Relaxed structures from a DFT study of interstitial H at the coincidence interface of C54 TiSi2(001) with Ti-terminated TiN(111)

They can include metastable forms and reference structures, such as a clean host or a free molecule. Learned potentials proposed many of the starting structures, and made any amorphous part.

A periodic cell (HN57Si84Ti118), relaxed in r2SCAN with the first 59 atoms held:
260
Lattice="11.873 4.1324 0 2.3153 12.3972 0 -0.4881 -0.3071 22.7451" pbc="T T T"
N 1.489 0.721 18.71
N 5.993 2.881 18.668
N 3.136 3.07 18.7
N 7.623 5.269 18.695
N 4.684 5.479 18.718
N 9.222 7.666 18.739
N 3.45 8.088 18.72
N 10.833 10.036 18.676
N 7.937 10.29 18.726
N 2.166 10.709 18.737
N 12.441 12.46 18.709
N 9.554 12.662 18.678
N 6.671 12.865 18.701
N 11.152 15.067 18.676
N 10.489 5.062 18.759
N 1.853 5.725 18.753
N 12.097 7.457 18.769
N 6.315 7.886 18.763
N 5.061 10.464 18.775
Ti 6.109 4.567 19.762
Ti 10.93 11.698 19.77
Ti 0.026 -0.016 19.913
Ti 4.564 2.109 19.883
Ti 1.655 2.391 19.912
Ti 8.968 4.285 19.94
Ti 7.717 6.919 19.888
Ti 4.81 7.104 19.927
Ti 12.232 9.164 19.925
Ti 9.324 9.356 19.869
Ti 3.497 9.743 19.923
Ti 8.077 11.992 19.931
Ti 5.141 12.143 19.874
Ti 12.467 14.15 19.894
Ti 9.672 14.332 19.906
Ti 3.227 4.673 19.955
Ti 10.572 6.721 20.025
Ti 1.941 7.447 19.95
Ti 6.492 9.552 20.028
Si 1.203 1.204 22.134
Si 3.486 2.709 22.093
Si 8.522 5.519 22.101
Si 6.182 6.657 22.086
Si 1.659 9.376 22.079
Si 10.833 9.557 22.088
Si 8.543 10.79 22.101
Si 3.856 11.013 22.117
Si 8.488 13.602 22.071
Si 10.798 15.091 22.109
Si 3.765 5.577 22.229
Si 1.316 6.602 22.236
Ti 6.071 3.892 22.257
Ti 1.279 3.96 22.319
Ti 10.782 3.991 22.339
Ti 3.899 8.213 22.34
Ti 8.494 8.15 22.325
Ti 6.212 12.269 22.303
Ti 10.915 12.4 22.256
Si 10.831 6.714 22.496
Si 6.184 9.599 22.482
Ti 5.421 2.258 1.522
Ti 12.556 14.653 1.531
Si 3.078 3.67 1.626
Si 7.86 3.658 1.59
Si 5.366 5.002 1.603
Ti 7.802 6.382 1.618
Si 3.034 9.107 1.637
Ti 10.181 10.518 1.598
Si 3.064 11.896 1.624
Si 7.844 11.87 1.646
Si 12.607 11.916 1.595
Si 5.349 13.27 1.594
Si 10.113 13.263 1.577
Ti 0.708 2.227 1.716
Si 10.129 5.028 1.689
Ti 3.048 6.386 1.681
Si 5.479 7.768 1.703
Si 10.171 7.774 1.722
Si 7.805 9.116 1.712
Si 12.5 9.123 1.678
Ti 5.392 10.541 1.7
Si 5.487 3.633 3.736
Si 10.213 11.936 3.73
Si 7.725 13.278 3.722
Si 12.487 13.283 3.737
Ti 10.143 14.655 3.746
Si 0.652 0.832 3.82
Ti 3.062 2.256 3.751
Si 10.241 3.636 3.771
Si 0.72 3.652 3.791
Si 3.03 4.991 3.784
Si 7.769 4.973 3.784
Ti 5.436 6.358 3.793
Ti 10.187 6.376 3.832
Si 3.082 7.777 3.789
Si 7.837 7.753 3.809
Si 5.398 9.124 3.801
Si 10.15 9.154 3.781
Ti 3.032 10.521 3.782
Ti 7.799 10.528 3.793
Ti 12.552 10.544 3.764
Si 5.441 11.944 3.793
Ti 8.973 12.603 5.848
Si 4.32 1.616 5.867
Si 1.843 2.901 5.895
Si 6.603 2.945 5.914
Ti 4.254 4.322 5.905
Ti 9.017 4.323 5.938
Si 1.889 5.718 5.883
Si 6.673 5.694 5.948
Si 8.945 7.042 5.95
Si 4.207 7.065 5.897
Ti 6.608 8.433 5.919
Ti 11.358 8.445 5.884
Ti 1.851 8.486 5.89
Si 9.012 9.823 5.894
Si 4.258 9.852 5.902
Si 6.568 11.192 5.893
Si 11.319 11.223 5.867
Ti 4.223 12.588 5.938
Si 11.39 14.005 5.899
Si 13.673 15.345 5.949
Si 11.433 5.699 5.961
Si 8.969 11.206 7.949
Ti 1.89 4.304 7.989
Si 1.813 7.076 7.98
Si 11.311 7.106 8.036
Ti 4.237 8.457 8.005
Si 6.661 9.854 8.009
Si 11.376 9.856 7.954
Ti 6.576 12.619 7.971
Si 9.03 13.949 7.997
Si 1.934 1.575 8.096
Si 4.219 2.951 8.066
Si 4.25 5.735 8.052
Si 9.046 5.718 8.109
Si 6.55 7.059 8.088
Ti 8.98 8.461 8.083
Si 1.919 9.84 8.08
Si 4.21 11.172 8.063
Ti 11.361 12.59 8.06
Si 11.304 15.321 8.093
Ti 6.604 4.322 8.153
Ti 11.421 4.322 8.164
Si 7.829 11.981 9.938
Si 12.486 9.078 9.957
Ti 0.577 2.274 10.13
Ti 5.571 2.285 10.097
Ti 2.9 6.329 10.097
Ti 10.169 10.528 10.052
Ti 5.52 10.571 10.12
Ti 7.743 6.254 10.176
Si 5.458 7.92 10.197
Si 3.035 8.97 10.198
Ti 12.614 14.786 10.175
Si 2.93 3.528 10.315
Si 7.875 3.574 10.323
Si 10.12 7.884 10.338
Si 7.814 9.05 10.337
Si 3.316 11.837 10.343
Si 10.219 13.217 10.294
Si 5.588 13.335 10.303
Si 5.133 5.15 10.356
Si 10.176 5.069 10.364
Si 12.483 12.005 10.353
H 9.537 10.901 11.632
Ti 12.175 9.106 12.418
Ti 8.071 11.938 12.429
Ti 4.452 2.139 12.526
Ti 8.994 4.329 12.53
Ti 6.197 4.51 12.542
Ti 3.295 4.786 12.513
Ti 10.585 6.677 12.508
Ti 4.85 7.081 12.488
Ti 1.974 7.422 12.513
Ti 6.437 9.501 12.515
Ti 3.564 9.855 12.481
Ti 5.139 12.139 12.526
Ti 9.693 14.366 12.491
Ti -0.087 0.024 12.553
Ti 1.651 2.384 12.56
Ti 9.332 9.309 12.578
Ti 10.936 11.742 12.561
Ti 7.739 6.97 12.662
Ti 12.547 14.085 12.668
N 2.984 1.411 13.729
N 0.119 1.664 13.733
N 4.625 3.818 13.696
N 1.731 4.064 13.662
N 6.225 6.202 13.723
N 3.341 6.441 13.714
N 10.727 8.373 13.716
N 4.938 8.803 13.683
N 2.106 9.051 13.715
N 12.346 10.774 13.676
N 6.563 11.202 13.68
N 3.653 11.458 13.734
N 11.038 13.392 13.745
N 8.175 13.598 13.685
N 7.513 3.593 13.756
N 9.109 5.998 13.756
N 7.828 8.625 13.768
N 9.438 10.997 13.769
N 12.67 15.777 13.763
Ti 1.489 0.703 14.949
Ti 5.978 2.874 14.916
Ti 3.107 3.095 14.939
Ti 4.732 5.486 14.934
Ti 1.842 5.7 14.907
Ti 12.104 7.452 14.928
Ti 3.451 8.104 14.933
Ti 10.855 10.053 14.923
Ti 7.931 10.271 14.948
Ti 5.062 10.482 14.925
Ti 9.559 12.671 14.931
Ti 6.673 12.87 14.915
Ti 10.48 5.058 14.964
Ti 7.602 5.271 14.961
Ti 9.224 7.675 14.979
Ti 6.326 7.881 14.962
Ti 2.197 10.704 14.965
Ti 12.458 12.442 14.952
Ti 11.174 15.056 14.967
N -0.009 -0.012 16.238
N 4.483 2.145 16.198
N 1.605 2.379 16.222
N 8.993 4.337 16.23
N 6.096 4.545 16.206
N 3.215 4.766 16.206
N 10.612 6.722 16.234
N 7.722 6.943 16.236
N 4.829 7.157 16.222
N 1.961 7.372 16.214
N 12.221 9.115 16.21
N 9.332 9.328 16.223
N 6.44 9.543 16.232
N 3.575 9.762 16.229
N 10.942 11.717 16.205
N 8.049 11.938 16.21
N 5.183 12.149 16.216
N 12.568 14.117 16.229
N 9.671 14.327 16.208
Ti 2.983 1.428 17.488
Ti 0.115 1.66 17.527
Ti 7.49 3.607 17.466
Ti 4.591 3.825 17.469
Ti 1.723 4.047 17.512
Ti 9.105 5.997 17.522
Ti 6.207 6.22 17.487
Ti 3.339 6.424 17.502
Ti 10.726 8.385 17.509
Ti 7.816 8.6 17.529
Ti 4.951 8.829 17.53
Ti 2.059 9.041 17.501
Ti 12.337 10.779 17.476
Ti 9.439 10.982 17.465
Ti 6.559 11.205 17.512
Ti 3.683 11.434 17.498
Ti 11.062 13.392 17.476
Ti 8.183 13.603 17.474
Ti 12.686 15.789 17.519

A periodic cell (HN57Si84Ti118), relaxed in r2SCAN with the first 59 atoms held:
260
Lattice="11.873 4.1324 0 2.3153 12.3972 0 -0.4881 -0.3071 22.7451" pbc="T T T"
N 1.489 0.721 18.71
N 5.993 2.881 18.668
N 3.136 3.07 18.7
N 7.623 5.269 18.695
N 4.684 5.479 18.718
N 9.222 7.666 18.739
N 3.45 8.088 18.72
N 10.833 10.036 18.676
N 7.937 10.29 18.726
N 2.166 10.709 18.737
N 12.441 12.46 18.709
N 9.554 12.662 18.678
N 6.671 12.865 18.701
N 11.152 15.067 18.676
N 10.489 5.062 18.759
N 1.853 5.725 18.753
N 12.097 7.457 18.769
N 6.315 7.886 18.763
N 5.061 10.464 18.775
Ti 6.109 4.567 19.762
Ti 10.93 11.698 19.77
Ti 0.026 -0.016 19.913
Ti 4.564 2.109 19.883
Ti 1.655 2.391 19.912
Ti 8.968 4.285 19.94
Ti 7.717 6.919 19.888
Ti 4.81 7.104 19.927
Ti 12.232 9.164 19.925
Ti 9.324 9.356 19.869
Ti 3.497 9.743 19.923
Ti 8.077 11.992 19.931
Ti 5.141 12.143 19.874
Ti 12.467 14.15 19.894
Ti 9.672 14.332 19.906
Ti 3.227 4.673 19.955
Ti 10.572 6.721 20.025
Ti 1.941 7.447 19.95
Ti 6.492 9.552 20.028
Si 1.203 1.204 22.134
Si 3.486 2.709 22.093
Si 8.522 5.519 22.101
Si 6.182 6.657 22.086
Si 1.659 9.376 22.079
Si 10.833 9.557 22.088
Si 8.543 10.79 22.101
Si 3.856 11.013 22.117
Si 8.488 13.602 22.071
Si 10.798 15.091 22.109
Si 3.765 5.577 22.229
Si 1.316 6.602 22.236
Ti 6.071 3.892 22.257
Ti 1.279 3.96 22.319
Ti 10.782 3.991 22.339
Ti 3.899 8.213 22.34
Ti 8.494 8.15 22.325
Ti 6.212 12.269 22.303
Ti 10.915 12.4 22.256
Si 10.831 6.714 22.496
Si 6.184 9.599 22.482
Ti 5.42 2.256 1.523
Ti 12.555 14.65 1.532
Si 3.077 3.668 1.627
Si 7.859 3.655 1.59
Si 5.365 4.999 1.604
Ti 7.802 6.38 1.618
Si 3.033 9.105 1.637
Ti 10.18 10.516 1.599
Si 3.063 11.894 1.623
Si 7.845 11.869 1.647
Si 12.606 11.914 1.597
Si 5.349 13.268 1.594
Si 10.112 13.259 1.578
Ti 0.707 2.225 1.717
Si 10.128 5.025 1.689
Ti 3.047 6.384 1.681
Si 5.479 7.765 1.703
Si 10.171 7.772 1.722
Si 7.804 9.114 1.712
Si 12.5 9.122 1.679
Ti 5.392 10.539 1.7
Si 5.486 3.629 3.737
Si 10.214 11.933 3.733
Si 7.726 13.275 3.725
Si 12.486 13.28 3.738
Ti 10.143 14.653 3.747
Si 0.652 0.83 3.819
Ti 3.063 2.253 3.752
Si 0.717 3.649 3.793
Si 10.24 3.632 3.77
Si 3.029 4.99 3.785
Si 7.768 4.969 3.784
Ti 5.436 6.355 3.794
Ti 10.186 6.373 3.832
Si 7.839 7.749 3.807
Si 3.081 7.775 3.789
Si 5.398 9.122 3.8
Si 10.153 9.15 3.782
Ti 3.032 10.519 3.781
Ti 7.799 10.525 3.793
Ti 12.551 10.543 3.767
Si 5.442 11.94 3.792
Si 4.318 1.608 5.872
Si 1.844 2.902 5.891
Si 6.601 2.938 5.915
Ti 4.253 4.317 5.905
Ti 9.015 4.316 5.938
Si 1.888 5.717 5.885
Si 6.671 5.688 5.949
Si 8.944 7.034 5.95
Si 4.206 7.062 5.898
Ti 6.608 8.424 5.916
Ti 11.358 8.445 5.891
Ti 1.85 8.482 5.892
Si 4.258 9.847 5.9
Si 9.01 9.809 5.89
Si 6.567 11.191 5.892
Si 11.321 11.219 5.876
Ti 4.223 12.585 5.934
Ti 8.973 12.596 5.852
Si 11.388 14.001 5.901
Si 13.672 15.34 5.949
Si 11.43 5.693 5.961
Si 8.996 11.177 7.946
Ti 1.89 4.303 7.986
Si 1.809 7.071 7.984
Si 11.312 7.099 8.038
Ti 4.24 8.454 8.007
Si 6.676 9.844 7.996
Si 11.357 9.858 7.975
Si 4.2 11.17 8.049
Ti 6.574 12.608 7.981
Si 9.028 13.94 7.997
Si 1.926 1.576 8.085
Si 4.215 2.945 8.068
Si 4.252 5.731 8.05
Si 9.047 5.708 8.108
Si 6.553 7.052 8.09
Ti 8.984 8.449 8.081
Si 1.92 9.836 8.082
Ti 11.365 12.592 8.065
Si 11.3 15.317 8.096
Ti 6.602 4.315 8.155
Ti 11.421 4.315 8.165
Si 7.933 12.005 9.9
Si 12.49 9.076 9.954
Ti 0.584 2.266 10.126
Ti 5.565 2.264 10.099
Ti 2.908 6.328 10.095
Ti 10.169 10.52 10.111
Ti 5.536 10.58 10.079
Ti 7.755 6.252 10.177
Si 5.471 7.929 10.201
Si 3.038 8.962 10.206
Ti 12.602 14.772 10.175
Si 2.925 3.547 10.311
Si 7.862 3.567 10.326
Si 10.142 7.88 10.332
Si 7.843 9.052 10.343
Si 3.31 11.803 10.345
Si 12.492 11.998 10.346
Si 10.204 13.17 10.331
Si 5.525 13.393 10.292
Si 5.139 5.141 10.354
Si 10.183 5.06 10.363
H 6.412 11.166 11.532
Ti 12.168 9.106 12.408
Ti 8.082 11.935 12.42
Ti 4.451 2.142 12.533
Ti 8.992 4.33 12.527
Ti 6.195 4.513 12.545
Ti 3.293 4.788 12.514
Ti 10.587 6.669 12.504
Ti 4.849 7.091 12.491
Ti 1.979 7.424 12.509
Ti 6.432 9.511 12.517
Ti 3.557 9.854 12.493
Ti 5.139 12.141 12.527
Ti 9.69 14.372 12.498
Ti -0.083 0.021 12.554
Ti 1.655 2.378 12.558
Ti 9.331 9.311 12.568
Ti 10.941 11.743 12.55
Ti 7.728 6.973 12.661
Ti 12.549 14.094 12.669
N 2.985 1.412 13.735
N 0.119 1.664 13.733
N 4.625 3.821 13.7
N 1.73 4.063 13.658
N 6.222 6.204 13.726
N 3.339 6.442 13.715
N 10.724 8.372 13.708
N 4.936 8.808 13.687
N 2.104 9.051 13.717
N 12.346 10.774 13.67
N 9.438 10.996 13.702
N 6.566 11.206 13.74
N 3.653 11.459 13.741
N 11.04 13.393 13.742
N 8.172 13.598 13.685
N 7.512 3.595 13.757
N 9.107 6.001 13.752
N 7.828 8.627 13.763
N 12.67 15.781 13.764
Ti 5.979 2.876 14.919
Ti 3.105 3.098 14.938
Ti 4.731 5.489 14.936
Ti 1.838 5.701 14.906
Ti 12.103 7.457 14.925
Ti 3.449 8.102 14.935
Ti 10.847 10.059 14.909
Ti 7.946 10.269 14.946
Ti 5.057 10.48 14.934
Ti 12.455 12.442 14.948
Ti 9.557 12.663 14.916
Ti 6.675 12.878 14.925
Ti 1.487 0.706 14.952
Ti 10.478 5.06 14.963
Ti 7.603 5.272 14.961
Ti 9.224 7.678 14.972
Ti 6.326 7.883 14.966
Ti 2.193 10.705 14.968
Ti 11.173 15.056 14.969
N -0.01 -0.011 16.239
N 4.483 2.147 16.201
N 1.604 2.381 16.223
N 8.992 4.339 16.23
N 6.096 4.546 16.207
N 3.213 4.768 16.206
N 10.611 6.724 16.232
N 7.722 6.944 16.235
N 4.829 7.157 16.224
N 1.959 7.372 16.213
N 12.219 9.116 16.206
N 9.334 9.329 16.221
N 6.442 9.544 16.233
N 3.574 9.762 16.231
N 10.942 11.717 16.201
N 8.053 11.939 16.209
N 5.183 12.15 16.218
N 12.566 14.117 16.229
N 9.671 14.325 16.206
Ti 2.983 1.428 17.49
Ti 0.114 1.661 17.527
Ti 7.49 3.608 17.466
Ti 4.591 3.825 17.469
Ti 1.723 4.047 17.512
Ti 9.105 5.998 17.521
Ti 6.206 6.22 17.487
Ti 3.338 6.424 17.502
Ti 10.726 8.387 17.505
Ti 7.817 8.601 17.529
Ti 4.951 8.828 17.533
Ti 2.058 9.042 17.501
Ti 12.336 10.778 17.473
Ti 9.44 10.983 17.464
Ti 6.56 11.204 17.512
Ti 3.683 11.435 17.5
Ti 11.061 13.392 17.473
Ti 8.185 13.603 17.474
Ti 12.685 15.79 17.52

A periodic cell (HN57Si84Ti118), relaxed in r2SCAN with the first 59 atoms held:
260
Lattice="11.873 4.1324 0 2.3153 12.3972 0 -0.4881 -0.3071 22.7451" pbc="T T T"
N 1.489 0.721 18.71
N 5.993 2.881 18.668
N 3.136 3.07 18.7
N 7.623 5.269 18.695
N 4.684 5.479 18.718
N 9.222 7.666 18.739
N 3.45 8.088 18.72
N 10.833 10.036 18.676
N 7.937 10.29 18.726
N 2.166 10.709 18.737
N 12.441 12.46 18.709
N 9.554 12.662 18.678
N 6.671 12.865 18.701
N 11.152 15.067 18.676
N 10.489 5.062 18.759
N 1.853 5.725 18.753
N 12.097 7.457 18.769
N 6.315 7.886 18.763
N 5.061 10.464 18.775
Ti 6.109 4.567 19.762
Ti 10.93 11.698 19.77
Ti 0.026 -0.016 19.913
Ti 4.564 2.109 19.883
Ti 1.655 2.391 19.912
Ti 8.968 4.285 19.94
Ti 7.717 6.919 19.888
Ti 4.81 7.104 19.927
Ti 12.232 9.164 19.925
Ti 9.324 9.356 19.869
Ti 3.497 9.743 19.923
Ti 8.077 11.992 19.931
Ti 5.141 12.143 19.874
Ti 12.467 14.15 19.894
Ti 9.672 14.332 19.906
Ti 3.227 4.673 19.955
Ti 10.572 6.721 20.025
Ti 1.941 7.447 19.95
Ti 6.492 9.552 20.028
Si 1.203 1.204 22.134
Si 3.486 2.709 22.093
Si 8.522 5.519 22.101
Si 6.182 6.657 22.086
Si 1.659 9.376 22.079
Si 10.833 9.557 22.088
Si 8.543 10.79 22.101
Si 3.856 11.013 22.117
Si 8.488 13.602 22.071
Si 10.798 15.091 22.109
Si 3.765 5.577 22.229
Si 1.316 6.602 22.236
Ti 6.071 3.892 22.257
Ti 1.279 3.96 22.319
Ti 10.782 3.991 22.339
Ti 3.899 8.213 22.34
Ti 8.494 8.15 22.325
Ti 6.212 12.269 22.303
Ti 10.915 12.4 22.256
Si 10.831 6.714 22.496
Si 6.184 9.599 22.482
Ti 5.423 2.259 1.521
Ti 12.558 14.653 1.531
Si 3.08 3.671 1.626
Si 7.861 3.659 1.589
Si 5.369 5.003 1.603
Ti 7.805 6.383 1.618
Si 3.036 9.108 1.637
Ti 10.183 10.518 1.598
Si 3.066 11.897 1.624
Si 7.847 11.87 1.646
Si 12.609 11.916 1.595
Si 5.351 13.27 1.594
Si 10.115 13.262 1.577
Ti 0.71 2.228 1.717
Si 10.131 5.029 1.689
Ti 3.05 6.388 1.68
Si 5.482 7.769 1.703
Si 10.173 7.776 1.723
Si 7.807 9.117 1.713
Si 12.502 9.124 1.68
Ti 5.394 10.542 1.701
Ti 3.067 2.257 3.75
Si 5.492 3.632 3.733
Si 10.222 11.935 3.73
Si 7.732 13.279 3.72
Si 12.493 13.283 3.737
Ti 10.15 14.656 3.744
Si 0.657 0.833 3.82
Si 10.247 3.636 3.77
Si 0.722 3.653 3.793
Si 3.033 4.993 3.783
Si 7.775 4.973 3.784
Ti 5.441 6.359 3.793
Ti 10.192 6.375 3.832
Si 3.088 7.779 3.789
Si 7.844 7.753 3.809
Si 5.405 9.125 3.802
Si 10.157 9.153 3.785
Ti 3.039 10.522 3.782
Ti 7.806 10.529 3.796
Ti 12.558 10.545 3.766
Si 5.448 11.943 3.794
Ti 8.981 12.601 5.844
Si 4.325 1.614 5.863
Si 1.851 2.905 5.891
Si 6.611 2.944 5.91
Ti 4.262 4.327 5.899
Ti 9.023 4.323 5.938
Si 1.896 5.72 5.884
Si 6.681 5.697 5.946
Si 4.213 7.068 5.898
Ti 6.617 8.433 5.921
Ti 1.858 8.486 5.891
Ti 11.366 8.45 5.893
Si 9.017 9.819 5.898
Si 4.266 9.852 5.903
Si 6.577 11.196 5.897
Si 11.327 11.221 5.873
Ti 4.23 12.59 5.937
Si 11.398 14.006 5.896
Si 13.68 15.345 5.949
Si 11.438 5.701 5.963
Si 8.952 7.041 5.952
Si 4.22 2.954 8.048
Ti 1.899 4.305 7.988
Si 4.263 5.735 8.05
Si 1.821 7.075 7.982
Si 11.32 7.107 8.042
Ti 4.252 8.457 8.008
Si 6.671 9.856 8.01
Si 11.368 9.862 7.977
Si 9.019 11.202 7.95
Ti 6.591 12.625 7.976
Si 9.054 13.947 7.98
Si 1.938 1.579 8.091
Ti 6.612 4.324 8.147
Si 9.054 5.717 8.107
Si 6.562 7.059 8.092
Ti 8.988 8.457 8.087
Si 1.933 9.838 8.08
Si 4.219 11.177 8.061
Ti 11.38 12.595 8.057
Si 11.308 15.321 8.095
Ti 11.426 4.32 8.164
Si 7.85 11.858 9.915
Si 12.496 9.073 9.958
Ti 5.569 2.249 10.052
Ti 0.59 2.266 10.131
Ti 2.913 6.324 10.095
Ti 10.184 10.526 10.111
Ti 5.519 10.574 10.118
Ti 7.771 6.27 10.179
Si 5.495 7.93 10.204
Si 3.055 8.962 10.201
Ti 12.626 14.784 10.172
Si 2.941 3.532 10.312
Si 7.859 3.576 10.322
Si 10.137 7.885 10.333
Si 7.843 9.129 10.345
Si 3.312 11.828 10.343
Si 12.507 12.004 10.346
Si 10.254 13.179 10.303
Si 5.542 13.339 10.288
Si 10.187 5.063 10.365
Si 5.156 5.151 10.353
H 8.117 13.735 11.561
Ti 12.167 9.108 12.409
Ti 8.075 11.933 12.425
Ti 4.455 2.145 12.532
Ti 8.988 4.325 12.528
Ti 3.294 4.785 12.516
Ti 10.584 6.67 12.504
Ti 4.848 7.085 12.486
Ti 1.981 7.424 12.509
Ti 6.431 9.501 12.515
Ti 3.559 9.861 12.482
Ti 5.138 12.143 12.528
Ti 9.686 14.369 12.495
Ti -0.09 0.023 12.553
Ti 1.655 2.385 12.563
Ti 6.194 4.515 12.552
Ti 9.335 9.311 12.566
Ti 10.94 11.744 12.551
Ti 7.729 6.963 12.669
Ti 12.541 14.092 12.665
N 2.982 1.411 13.733
N 0.118 1.665 13.732
N 4.624 3.821 13.703
N 1.729 4.065 13.661
N 6.22 6.202 13.728
N 3.339 6.442 13.715
N 10.723 8.372 13.709
N 4.935 8.805 13.683
N 2.102 9.052 13.712
N 12.346 10.775 13.67
N 9.437 10.996 13.702
N 6.562 11.204 13.677
N 3.652 11.461 13.735
N 11.034 13.392 13.742
N 8.172 13.596 13.747
N 7.51 3.594 13.762
N 9.107 5.998 13.755
N 7.828 8.624 13.76
N 12.668 15.779 13.764
Ti 1.485 0.704 14.95
Ti 5.976 2.88 14.926
Ti 3.104 3.097 14.942
Ti 4.729 5.491 14.936
Ti 1.837 5.7 14.906
Ti 12.102 7.457 14.926
Ti 3.45 8.106 14.933
Ti 10.845 10.057 14.909
Ti 7.936 10.273 14.934
Ti 5.062 10.482 14.924
Ti 12.455 12.443 14.945
Ti 9.566 12.656 14.93
Ti 6.665 12.865 14.925
Ti 10.478 5.06 14.964
Ti 7.604 5.272 14.964
Ti 9.223 7.68 14.974
Ti 6.325 7.883 14.965
Ti 2.196 10.704 14.965
Ti 11.172 15.055 14.969
N -0.01 -0.012 16.239
N 4.481 2.145 16.202
N 1.603 2.38 16.223
N 8.992 4.338 16.231
N 6.095 4.547 16.209
N 3.212 4.768 16.207
N 10.61 6.724 16.232
N 7.722 6.945 16.236
N 4.828 7.158 16.223
N 1.959 7.373 16.212
N 12.218 9.116 16.207
N 9.331 9.33 16.219
N 6.442 9.544 16.23
N 3.573 9.762 16.229
N 10.943 11.715 16.203
N 8.05 11.936 16.208
N 5.181 12.148 16.218
N 12.567 14.117 16.228
N 9.671 14.324 16.209
Ti 2.982 1.428 17.489
Ti 0.115 1.661 17.527
Ti 7.491 3.607 17.468
Ti 4.589 3.826 17.471
Ti 1.723 4.048 17.513
Ti 9.105 5.998 17.522
Ti 6.206 6.22 17.487
Ti 3.338 6.424 17.503
Ti 10.726 8.386 17.506
Ti 7.816 8.601 17.527
Ti 4.95 8.829 17.53
Ti 2.058 9.041 17.501
Ti 12.335 10.779 17.472
Ti 9.438 10.981 17.464
Ti 6.56 11.203 17.512
Ti 3.683 11.434 17.497
Ti 11.062 13.392 17.475
Ti 8.183 13.602 17.473
Ti 12.685 15.79 17.519
